Relaxed structures: P-4m2 InGaP2(100) [zincblende (110)] on C2/m Ga2O3(100)

3 cells of InGaP2(100) on 4 of Ga2O3(100), with [001] along [001]; the film is strained by +1.7% and +1.7% in the plane and −0.9% along its normal. The learned potential PET-MAD placed the film on the substrate, for up to three pairs of terminations. DFT then relaxed up to 6 Å on each side of the interface, with the rest of the substrate held and the rest of the film rigid, and the same atoms of each slab alone.

The strained slab of P-4m2 InGaP2(100) [zincblende (110)] alone (18 Ga, 18 In and 36 P atoms), relaxed in r2SCAN+rVV10:
72
Lattice="0 5.807 0 -12.1587 0 0 0 0 35.84" pbc="T T F"
P -11.139 1.5 6.883
P -7.086 1.5 6.883
P -3.033 1.5 6.883
In -9.112 0.16 7.434
In -5.059 0.16 7.434
In -1.006 0.16 7.434
Ga -11.138 2.661 8.946
Ga -7.085 2.66 8.946
Ga -3.033 2.661 8.946
P -9.112 3.98 8.964
P -5.059 3.98 8.964
P -1.006 3.98 8.964
P -11.139 1.339 10.965
P -7.086 1.339 10.965
P -3.033 1.339 10.965
In -9.113 5.58 10.979
In -5.06 5.58 10.979
In -1.007 5.58 10.979
Ga -11.14 2.663 12.942
Ga -7.087 2.663 12.942
Ga -3.035 2.663 12.942
P -9.114 3.976 12.942
P -5.061 3.976 12.942
P -1.008 3.976 12.942
P -11.141 1.314 14.916
P -7.088 1.314 14.916
P -3.035 1.314 14.916
In -9.114 5.571 14.916
In -5.061 5.571 14.916
In -1.008 5.571 14.916
Ga -11.14 2.663 16.89
Ga -7.087 2.663 16.89
Ga -3.035 2.663 16.89
P -9.114 3.976 16.89
P -5.061 3.976 16.89
P -1.008 3.976 16.89
P -11.141 1.314 18.864
P -7.088 1.314 18.864
P -3.035 1.314 18.864
In -9.114 5.571 18.864
In -5.061 5.571 18.864
In -1.008 5.571 18.864
Ga -11.14 2.663 20.838
Ga -7.087 2.663 20.838
Ga -3.035 2.663 20.838
P -9.114 3.976 20.838
P -5.061 3.976 20.838
P -1.008 3.976 20.838
P -11.141 1.314 22.812
P -7.088 1.314 22.812
P -3.035 1.314 22.812
In -9.114 5.571 22.812
In -5.061 5.571 22.812
In -1.008 5.571 22.812
Ga -11.137 2.68 24.752
Ga -7.084 2.68 24.752
Ga -3.032 2.68 24.752
P -9.112 4.003 24.813
P -5.059 4.003 24.813
P -1.006 4.003 24.813
P -11.141 1.295 26.709
P -7.088 1.295 26.709
P -3.035 1.295 26.709
In -9.112 5.561 26.868
In -5.059 5.561 26.868
In -1.006 5.561 26.868
Ga -11.144 3.024 28.286
Ga -7.091 3.024 28.286
Ga -3.039 3.024 28.286
P -9.118 4.07 28.963
P -5.066 4.07 28.963
P -1.013 4.07 28.963

The interface (82 Ga, 18 In, 96 O and 36 P atoms), relaxed in r2SCAN+rVV10:
232
Lattice="0 5.807 0 -12.1587 0 0 0 0 60.48" pbc="T T F"
O -10.641 1.219 7.245
O -7.601 1.219 7.245
O -4.562 1.219 7.245
O -1.522 1.219 7.245
O -10.639 4.522 7.264
O -7.599 4.522 7.264
O -4.56 4.522 7.264
O -1.52 4.522 7.264
Ga -9.121 5.777 7.522
Ga -6.081 5.777 7.522
Ga -3.042 5.777 7.522
Ga -0.002 5.777 7.522
Ga -10.639 2.866 8.123
Ga -7.6 2.866 8.123
Ga -4.56 2.866 8.123
Ga -1.52 2.866 8.123
O -9.12 2.854 9.185
O -6.08 2.854 9.185
O -3.04 2.854 9.185
O 0 2.854 9.185
O -9.119 5.8 9.413
O -6.079 5.8 9.413
O -3.04 5.8 9.413
O 0 5.8 9.413
Ga -10.639 5.769 10.427
Ga -7.599 5.769 10.427
Ga -4.559 5.769 10.427
Ga -1.52 5.769 10.427
Ga -9.121 2.958 11.133
Ga -6.081 2.958 11.133
Ga -3.042 2.958 11.133
Ga -0.002 2.958 11.133
O -10.64 1.573 11.338
O -7.6 1.573 11.338
O -4.561 1.573 11.338
O -1.521 1.573 11.338
O -10.641 4.153 11.268
O -7.601 4.153 11.268
O -4.561 4.153 11.268
O -1.522 4.153 11.268
O -9.119 0.141 13.245
O -6.079 0.141 13.245
O -3.04 0.141 13.245
O 0 0.141 13.245
O -9.119 2.749 13.157
O -6.079 2.749 13.157
O -3.04 2.749 13.157
O 0 2.749 13.157
Ga -10.639 1.353 13.325
Ga -7.599 1.353 13.325
Ga -4.559 1.353 13.325
Ga -1.52 1.353 13.325
Ga -9.119 4.341 14.133
Ga -6.079 4.341 14.133
Ga -3.04 4.341 14.133
Ga 0 4.341 14.133
O -10.639 4.299 15.171
O -7.599 4.299 15.171
O -4.559 4.299 15.171
O -1.52 4.299 15.171
O -10.639 1.485 15.255
O -7.599 1.485 15.255
O -4.559 1.485 15.255
O -1.52 1.485 15.255
Ga -9.119 1.442 16.294
Ga -6.079 1.442 16.294
Ga -3.04 1.442 16.294
Ga 0 1.442 16.294
Ga -10.639 4.431 17.102
Ga -7.599 4.431 17.102
Ga -4.559 4.431 17.102
Ga -1.52 4.431 17.102
O -9.119 5.643 17.182
O -6.079 5.643 17.182
O -3.04 5.643 17.182
O 0 5.643 17.182
O -9.119 3.035 17.27
O -6.079 3.035 17.27
O -3.04 3.035 17.27
O 0 3.035 17.27
O -10.639 4.206 19.098
O -7.599 4.206 19.098
O -4.559 4.206 19.098
O -1.52 4.206 19.098
O -10.639 1.599 19.186
O -7.599 1.599 19.186
O -4.559 1.599 19.186
O -1.52 1.599 19.186
Ga -9.119 2.811 19.266
Ga -6.079 2.811 19.266
Ga -3.04 2.811 19.266
Ga 0 2.811 19.266
Ga -10.639 5.799 20.074
Ga -7.599 5.799 20.074
Ga -4.559 5.799 20.074
Ga -1.52 5.799 20.074
O -9.119 5.756 21.113
O -6.079 5.756 21.113
O -3.04 5.756 21.113
O 0 5.756 21.113
O -9.119 2.943 21.197
O -6.079 2.943 21.197
O -3.04 2.943 21.197
O 0 2.943 21.197
Ga -10.639 2.9 22.235
Ga -7.599 2.9 22.235
Ga -4.559 2.9 22.235
Ga -1.52 2.9 22.235
Ga -9.119 0.081 23.043
Ga -6.079 0.081 23.043
Ga -3.04 0.081 23.043
Ga 0 0.081 23.043
O -10.639 1.293 23.123
O -7.599 1.293 23.123
O -4.559 1.293 23.123
O -1.52 1.293 23.123
O -10.639 4.492 23.211
O -7.599 4.492 23.211
O -4.559 4.492 23.211
O -1.52 4.492 23.211
O -9.167 3.059 25.047
O -6.03 3.059 25.047
O -9.161 5.652 24.998
O -6.036 5.652 24.998
Ga -7.599 4.22 25.144
O -2.997 5.683 25.078
O -0.043 5.683 25.077
O -2.992 3.056 25.213
O -0.047 3.055 25.212
Ga -10.664 4.267 25.2
Ga -4.534 4.267 25.2
Ga -1.52 4.297 25.28
Ga -9.182 1.452 25.911
Ga -6.015 1.452 25.912
Ga -3.006 1.448 26.11
Ga -0.033 1.448 26.11
O -7.598 1.475 26.801
O -7.598 4.412 26.995
O -10.634 1.407 27.056
O -4.564 1.407 27.057
O -10.659 4.409 27.11
O -4.538 4.409 27.11
O -1.519 1.367 27.245
O -1.519 4.41 27.334
Ga -9.088 4.426 28.064
Ga -6.11 4.426 28.064
Ga -12.076 4.35 28.271
Ga -3.12 4.35 28.271
Ga -7.599 1.547 28.66
O -8.974 0.212 28.948
O -6.224 0.212 28.949
O -9.029 2.813 28.923
O -6.168 2.813 28.924
Ga -10.461 1.494 29.007
Ga -4.736 1.494 29.009
O -12.031 2.7 29.113
O -3.165 2.7 29.114
Ga -1.519 1.766 29.16
O -11.739 5.71 29.493
O -3.456 5.71 29.493
P -1.517 1.194 31.435
Ga -11.649 0.006 31.466
Ga -3.544 0.006 31.467
P -9.687 1.301 31.451
P -5.505 1.301 31.452
Ga -7.596 0.263 31.802
In -1.517 2.847 33.342
In -9.66 2.881 33.384
In -5.532 2.882 33.385
P -11.675 4.374 33.352
P -7.596 4.377 33.421
P -3.517 4.374 33.352
P -9.625 1.257 35.346
P -5.567 1.257 35.346
P -1.517 1.253 35.323
Ga -11.653 5.751 35.328
Ga -3.539 5.751 35.328
Ga -7.596 5.769 35.373
In -9.623 2.851 37.311
In -5.57 2.851 37.311
In -1.517 2.851 37.311
P -11.649 4.401 37.311
P -7.596 4.401 37.311
P -3.543 4.401 37.311
P -9.622 1.257 39.285
P -5.569 1.257 39.285
P -1.516 1.257 39.285
Ga -11.649 5.75 39.285
Ga -7.596 5.75 39.285
Ga -3.543 5.75 39.285
In -9.623 2.851 41.259
In -5.57 2.851 41.259
In -1.517 2.851 41.259
P -11.649 4.401 41.259
P -7.596 4.401 41.259
P -3.543 4.401 41.259
P -9.622 1.257 43.233
P -5.569 1.257 43.233
P -1.516 1.257 43.233
Ga -11.649 5.75 43.233
Ga -7.596 5.75 43.233
Ga -3.543 5.75 43.233
In -9.623 2.851 45.206
In -5.57 2.851 45.206
In -1.517 2.851 45.206
P -11.649 4.401 45.207
P -7.596 4.401 45.207
P -3.543 4.401 45.207
P -9.622 1.257 47.18
P -5.569 1.257 47.18
P -1.516 1.257 47.18
Ga -11.649 5.75 47.18
Ga -7.596 5.75 47.18
Ga -3.543 5.75 47.18
In -9.621 2.863 49.131
In -5.568 2.863 49.131
In -1.515 2.863 49.131
P -11.649 4.432 49.16
P -7.596 4.432 49.16
P -3.543 4.432 49.16
P -9.621 1.27 51.154
P -5.569 1.27 51.154
P -1.516 1.27 51.154
Ga -11.647 5.763 51.172
Ga -7.594 5.763 51.172
Ga -3.541 5.763 51.172
In -9.629 3.254 52.684
In -5.576 3.254 52.684
In -1.523 3.254 52.684
P -11.655 4.589 53.245
P -7.602 4.589 53.245
P -3.549 4.589 53.245

The strained slab of P-4m2 InGaP2(100) [zincblende (110)] alone (18 Ga, 18 In and 36 P atoms), relaxed in r2SCAN+rVV10:
72
Lattice="0 5.807 0 -12.1587 0 0 0 0 35.84" pbc="T T F"
P -9.624 1.352 6.868
P -5.571 1.353 6.867
P -1.519 1.353 6.867
Ga -11.651 0.326 7.565
Ga -7.598 0.326 7.565
Ga -3.545 0.327 7.565
In -9.623 2.842 8.963
In -5.57 2.842 8.962
In -1.517 2.842 8.962
P -11.65 4.385 9.127
P -7.597 4.385 9.127
P -3.544 4.385 9.127
P -9.625 1.287 11.023
P -5.572 1.287 11.023
P -1.519 1.287 11.023
Ga -11.652 5.772 11.087
Ga -7.598 5.772 11.087
Ga -3.546 5.772 11.087
In -9.627 2.857 13.029
In -5.574 2.857 13.029
In -1.521 2.857 13.029
P -11.653 4.407 13.03
P -7.6 4.407 13.03
P -3.547 4.407 13.03
P -9.626 1.262 15.003
P -5.573 1.262 15.003
P -1.52 1.262 15.003
Ga -11.653 5.756 15.003
Ga -7.6 5.756 15.003
Ga -3.547 5.756 15.003
In -9.627 2.857 16.977
In -5.574 2.857 16.977
In -1.521 2.857 16.977
P -11.653 4.407 16.977
P -7.6 4.407 16.977
P -3.547 4.407 16.977
P -9.626 1.262 18.951
P -5.573 1.262 18.951
P -1.52 1.262 18.951
Ga -11.653 5.756 18.951
Ga -7.6 5.756 18.951
Ga -3.547 5.756 18.951
In -9.627 2.857 20.925
In -5.574 2.857 20.925
In -1.521 2.857 20.925
P -11.653 4.407 20.925
P -7.6 4.407 20.925
P -3.547 4.407 20.925
P -9.626 1.262 22.899
P -5.573 1.262 22.899
P -1.52 1.262 22.899
Ga -11.653 5.756 22.899
Ga -7.6 5.756 22.899
Ga -3.547 5.756 22.899
In -9.625 2.869 24.849
In -5.572 2.869 24.849
In -1.519 2.869 24.849
P -11.653 4.438 24.879
P -7.6 4.438 24.879
P -3.547 4.438 24.879
P -9.625 1.276 26.872
P -5.572 1.276 26.872
P -1.52 1.276 26.872
Ga -11.65 5.769 26.89
Ga -7.598 5.769 26.89
Ga -3.545 5.769 26.89
In -9.633 3.26 28.403
In -5.58 3.26 28.403
In -1.527 3.26 28.403
P -11.659 4.595 28.963
P -7.606 4.595 28.963
P -3.553 4.595 28.963
